Relaxed surfaces of BGaAs2 (Pna21)

Miller indices refer to the conventional cell with roughly a = 6.2 Å, b = 7.5 Å, c = 6.0 Å. A slab's termination, or an adsorbate's site, needn't be the most stable one. Unless it was free, the lattice is the bulk crystal's, which may come from another functional.

A (100) slab (16 As, 8 B and 8 Ga atoms), relaxed in r2SCAN:
32
Lattice="6.0748 0 0 0 7.3961 0 0 0 24.8128" pbc="T T F"
As 5.591 6.278 6.785
As 5.084 2.958 7.223
Ga 3.342 6.49 7.453
B 3.194 2.869 7.765
As 2.043 4.502 7.977
Ga 5.967 0.888 8.146
B 5.984 4.653 8.084
As 2.341 1.126 8.386
As 5.435 4.781 10.125
Ga 3.015 4.6 10.28
As 5.102 0.73 10.434
B 2.99 0.893 10.41
As 2.055 6.624 11.23
B 6.013 6.448 11.279
Ga 6.026 2.764 11.358
As 2.374 2.572 11.512
As 5.411 6.27 13.3
B 2.976 2.75 13.534
Ga 2.988 6.462 13.455
As 5.093 2.926 13.583
As 2.065 4.428 14.378
B 6.027 4.591 14.403
Ga 6.053 0.902 14.532
As 2.398 1.083 14.688
As 5.378 4.824 16.427
B 2.946 0.955 16.729
Ga 2.929 4.587 16.667
As 5.08 0.804 16.836
B 0.156 6.567 17.048
Ga 0.304 2.792 17.359
As 2.046 6.656 17.59
As 2.554 2.58 18.027

A (010) slab (16 As, 8 B and 8 Ga atoms), relaxed in r2SCAN:
32
Lattice="6.0748 0 0 0 6.3107 0 0 0 27.2355" pbc="T T F"
As 5.546 5.677 6.777
As 2.018 3.47 7.246
Ga 3.251 5.524 7.452
B 0.1 3.971 7.632
As 5.091 2.745 8.807
Ga 6.046 0.513 8.905
B 2.974 2.751 8.989
As 2.385 0.719 9.169
As 2.385 3.85 10.679
B 2.991 5.859 10.833
Ga 6.041 3.671 10.879
As 5.113 5.913 10.99
As 2.071 0.38 12.508
B 6.035 0.414 12.689
Ga 3.001 2.606 12.689
As 5.424 2.421 12.887
As 5.424 5.576 14.348
B 6.035 3.57 14.547
Ga 3.001 5.761 14.547
As 2.071 3.535 14.728
As 5.113 2.757 16.246
Ga 6.041 0.516 16.357
B 2.991 2.704 16.402
As 2.385 0.695 16.556
As 2.385 3.874 18.066
B 2.974 5.906 18.247
Ga 6.046 3.668 18.33
As 5.091 5.901 18.429
B 0.1 0.815 19.604
Ga 3.251 2.368 19.784
As 2.018 0.314 19.989
As 5.546 2.522 20.458

A (120) slab (32 As, 16 B and 16 Ga atoms), relaxed in r2SCAN:
64
Lattice="6.0748 0 0 0 14.6287 0 0 0 25.0292" pbc="T T F"
As 2.049 14.585 6.821
As 2.546 3.958 6.947
As 2.065 10.707 7.188
As 2.545 7.355 7.262
Ga 0.3 3.603 7.561
Ga 0.219 7.376 7.645
B 0.271 14.482 7.64
B 0.174 10.954 7.708
As 5.379 12.746 8
Ga 2.917 1.819 8.121
As 5.068 9.365 8.139
Ga 2.916 12.75 8.155
As 5.385 1.526 8.323
B 2.949 5.544 8.289
B 2.939 9.167 8.306
As 5.085 5.462 8.476
As 2.087 5.418 10.178
As 2.382 9.33 10.326
As 2.072 1.568 10.435
B 6.032 1.725 10.361
B 6.048 5.338 10.369
Ga 6.041 9.079 10.424
Ga 6.029 12.784 10.435
As 2.379 12.808 10.59
As 5.425 3.53 11.227
As 5.088 0.162 11.364
Ga 2.996 3.563 11.434
Ga 2.99 7.251 11.442
B 2.974 0.001 11.476
As 5.413 6.989 11.529
B 2.965 10.989 11.477
As 5.079 10.924 11.672
As 2.041 10.855 13.357
As 2.375 0.161 13.5
Ga 6.034 3.587 13.595
B 6.011 7.149 13.553
B 6.002 10.79 13.553
Ga 6.028 14.528 13.587
As 2.05 6.989 13.666
As 2.387 3.62 13.802
As 5.417 8.971 14.439
As 5.109 5.582 14.594
Ga 2.991 8.995 14.594
Ga 3.004 12.7 14.605
B 3.011 1.812 14.66
B 2.995 5.425 14.669
As 5.42 12.449 14.703
As 5.124 1.732 14.852
As 2.048 1.688 16.554
B 5.987 1.606 16.74
As 2.347 5.624 16.706
B 5.976 12.611 16.723
Ga 5.954 5.331 16.908
Ga 5.953 9.029 16.875
As 2.031 12.414 16.89
As 2.341 9.033 17.03
B 3.211 10.825 17.321
B 3.308 7.296 17.389
Ga 3.257 14.402 17.384
Ga 3.337 3.547 17.469
As 5.103 11.071 17.841
As 5.582 14.423 17.767
As 5.584 3.192 18.083
As 5.086 7.194 18.208

A (110) slab (24 As, 12 B and 12 Ga atoms), relaxed in r2SCAN with the first 19 atoms held:
48
Lattice="6.0748 0 0 0 9.7225 0 0 0 27.8393" pbc="T T F"
As 5.133 8.507 11.268
B 6.055 4.332 11.771
As 2.096 4.147 11.855
As 5.133 2.515 12.233
B 3.018 2.33 12.318
As 2.096 7.877 12.82
B 6.055 7.765 12.99
As 5.456 5.76 13.195
Ga 3.032 5.722 13.438
Ga 6.069 1.565 14.265
As 2.419 1.812 14.265
As 5.456 8.946 14.624
Ga 3.032 9.193 14.624
Ga 6.069 5.037 15.451
As 2.419 4.998 15.694
B 3.018 2.994 15.899
As 5.133 2.881 16.069
B 6.055 8.428 16.571
As 2.096 8.243 16.656
As 2.083 0.025 6.902
As 5.104 8.115 7.332
B 0.17 0.024 7.549
As 2.094 3.782 7.873
B 3.185 8.433 7.904
As 5.428 1.671 8.394
Ga 2.989 1.621 8.545
B 0.306 3.441 8.615
Ga 0.009 7.213 9.39
As 2.437 7.427 9.501
Ga 3.021 5.021 9.744
As 5.472 4.841 9.801
Ga 0.004 0.931 10.699
As 2.424 0.898 10.868
B 3.02 8.621 11.13
B 3.028 6.431 17.088
As 5.145 6.602 17.052
As 2.088 2.246 17.655
B 6.035 2.196 17.815
As 5.438 0.172 17.993
Ga 3.013 0.062 18.3
Ga 3.34 3.735 19.118
As 2.385 5.957 19.076
Ga 5.995 5.639 19.174
As 5.599 3.226 19.61
Ga 0.226 8.823 20.023
B 3.275 7.386 20.234
As 2.512 9.199 20.653
As 5.076 7.015 21.005

A (210) slab (32 As, 16 B and 16 Ga atoms), relaxed in r2SCAN with the first 23 atoms held:
64
Lattice="6.0748 0 0 0 16.082 0 0 0 25.3919" pbc="T T F"
As 2.096 1.944 10.734
Ga 3.032 15.784 10.68
B 6.055 1.786 10.862
B 3.018 6.079 11.501
As 5.133 6.281 11.475
As 2.096 7.951 11.602
B 6.055 8.153 11.576
B 3.018 12.446 12.215
As 5.133 12.288 12.343
Ga 6.069 14.53 12.396
As 2.419 14.421 12.617
As 5.456 2.426 12.775
Ga 3.032 2.661 12.849
Ga 6.069 4.768 13.131
As 2.419 5.003 13.205
As 5.456 9.09 13.362
Ga 3.032 8.981 13.583
As 2.096 11.223 13.636
B 6.055 11.065 13.765
B 3.018 15.358 14.403
As 5.133 15.56 14.378
As 2.096 1.148 14.504
B 6.055 1.35 14.479
As 5.537 15.904 6.796
As 2.482 2.708 7.271
Ga 3.305 0.429 7.393
As 5.553 6.577 7.382
Ga 0.236 1.943 7.598
As 2.037 8.743 7.695
Ga 3.266 6.722 8.08
B 0.227 8.186 8.334
As 5.101 13.064 8.479
As 2.067 14.771 8.587
B 6.013 14.948 8.643
B 3.211 13.192 9.041
B 2.997 3.134 9.286
As 5.123 3.038 9.416
Ga 6.049 5.303 9.444
As 2.395 5.108 9.708
Ga 3.018 9.425 9.838
As 5.466 9.244 9.869
Ga 6.046 11.625 10.176
As 2.409 11.804 10.295
As 5.457 15.881 10.459
B 3.018 5.611 15.155
As 5.125 5.549 15.267
Ga 0.003 7.799 15.381
As 2.41 7.596 15.51
As 5.452 11.718 15.668
Ga 3.026 11.897 15.813
Ga 6.057 14.093 16.134
As 2.43 14.278 16.111
B 0.176 4.155 16.151
As 5.411 2.313 16.256
Ga 2.971 2.211 16.522
As 2.069 4.464 16.639
B 3.18 8.902 16.837
B 0.129 10.276 16.884
As 5.102 8.715 17.445
As 2.052 10.417 17.505
B 3.282 15.351 17.632
Ga 0.273 0.709 17.883
As 5.09 14.788 18.278
As 2.55 0.883 18.578

A (320) slab (48 As, 24 B and 24 Ga atoms), relaxed in r2SCAN:
96
Lattice="6.0748 0 0 0 25.5267 0 0 0 23.565" pbc="T T F"
As 5.518 0.43 6.848
As 1.993 2.619 6.881
As 2.026 8.675 6.959
As 5.494 19.273 7.014
As 5.05 7.003 7.115
As 2.447 22.175 7.202
As 5.048 13.021 7.287
As 2.482 15.341 7.317
Ga 3.23 0.671 7.526
Ga 3.235 19.899 7.51
B 0.196 2.131 7.613
B 0.11 8.58 7.607
Ga 0.124 15.085 7.61
Ga 0.197 21.464 7.589
B 3.132 7.214 7.741
B 3.154 13.48 7.789
As 2.051 12.105 8.726
As 5.423 10.029 8.783
Ga 2.987 3.543 8.926
Ga 3.013 9.86 8.877
B 6.021 12.043 8.88
As 2.056 18.318 8.931
As 5.43 3.345 9.03
Ga 6.036 5.73 8.957
As 5.086 16.674 9.012
B 6.015 18.552 8.953
As 2.38 5.936 9.137
B 2.981 16.448 9.053
Ga 6.018 24.981 9.066
B 2.962 22.806 9.164
As 5.087 22.734 9.284
As 2.362 24.815 9.355
As 5.425 12.9 10.724
As 5.422 19.649 10.663
As 2.067 21.781 10.737
Ga 3.007 13.148 10.762
Ga 6.032 15.283 10.813
Ga 2.99 19.533 10.848
As 2.064 2.33 10.864
B 6.024 2.516 10.897
Ga 6.037 8.884 10.882
As 2.385 15.531 10.86
B 6.025 21.666 10.85
B 2.978 0.454 11.02
As 5.101 0.643 10.98
As 5.099 6.661 11.015
B 2.986 6.796 10.969
As 2.386 8.806 11.026
As 5.424 3.675 12.539
B 6.015 12.027 12.545
B 6.024 5.685 12.596
As 2.062 5.819 12.55
As 2.063 11.838 12.585
Ga 2.999 3.597 12.683
B 2.987 9.965 12.668
As 5.102 10.151 12.701
B 2.987 16.342 12.715
Ga 6.027 18.474 12.717
As 5.422 22.477 12.705
As 5.104 16.226 12.828
Ga 2.994 22.725 12.753
Ga 6.045 24.86 12.803
As 2.387 25.108 12.841
As 2.385 18.358 12.902
As 5.4 13.193 14.21
As 2.05 15.273 14.281
As 5.417 6.544 14.428
B 6 15.201 14.401
As 2.393 9.136 14.535
Ga 2.98 13.027 14.499
B 6.018 21.56 14.512
Ga 2.999 6.75 14.608
Ga 6.025 8.938 14.639
B 2.977 19.456 14.612
As 5.093 19.689 14.634
As 2.048 21.334 14.553
B 2.984 0.438 14.685
Ga 6.05 2.621 14.689
As 5.089 0.376 14.839
As 2.385 2.452 14.782
B 0.094 5.266 15.824
B 0.117 24.528 15.776
B 3.148 3.901 15.958
B 3.233 10.35 15.952
Ga 0.192 11.81 16.039
Ga 3.234 16.543 15.976
Ga 3.162 22.923 15.955
Ga 0.198 18.108 16.055
As 5.52 22.667 16.248
As 2.011 24.987 16.278
As 5.485 15.832 16.363
As 2.012 5.478 16.45
As 5.063 3.806 16.606
As 2.457 18.734 16.551
As 5.03 9.862 16.684
As 2.48 12.051 16.717
